Crystal record: CsMgAgO2 (Cmme)

This crystal was built from CsMgAgS2 (Cmme; itself a constructed crystal) by replacing S by O.

Method
r2SCAN: meta-GGA DFT (our DFT code), gave the structure
HSE06: hybrid DFT (our DFT code), at the r2SCAN geometry
PBEsol: plane-wave DFT (our DFT code), relaxed for itself
SevenNet-0: machine-learned potential, relaxed for itself

Computing times, on virtual CPUs of a shared AMD EPYC server
Method | k-points | One run
r2SCAN (our DFT code) | 5×5×5 | 38 s on 1 CPU
PBEsol (our DFT code) | 5×5×5 | 32 s on 1 CPU
r2SCAN+D3(BJ) (our DFT code) | 5×5×5 | 20 s on 1 CPU
HSE06 (our DFT code) | 3×3×3 | 38 s on 1 CPU
HSEsol (VASP) | 3×3×3 | not given
SevenNet-0 | n/a | under 1 s on 1 CPU
One run is the wall time to compute the 10-atom cell from scratch, at fixed geometry with those k-points, plus any analysis of its bands, orbitals and charges, which differs between methods.

Structure
The crystal is orthorhombic, Cmme (No. 67), with a = 5.547 Å, b = 12.559 Å, c = 5.543 Å. Its sites are Mg 4b (1/4, 0, 1/2); O 8m (0, 0.0844, 0.327); Ag 4c (0, 0, 0); Cs 4g (0, 1/4, 0.738). Mg has 4 O at 1.99 Å.

Properties
Property | r2SCAN | HSE06 | PBEsol | SevenNet-0
Band gap (eV) | 1.72 | 2.44 | 1.38 | n/a
Formation energy (eV/atom) | −1.578 | n/a | −1.451 | −1.436
Volume per atom (Å³) | 19.31 | n/a | 18.83 | 20.31
Harmonic-mean electron mass (m_e) | 0.712 | n/a | 0.804 | n/a
Harmonic-mean hole mass (m_e) | 0.71 | n/a | 0.63 | n/a
Mean electronic permittivity | 3.81 | n/a | 4.26 | n/a
Highest TO phonon at Γ (cm⁻¹) | 555 | n/a | 541 | 498

In r2SCAN the gap is indirect; the valence edge is mainly Ag d and O p.

Stability
At 0 K, r2SCAN finds a vibration that is very soft or unstable.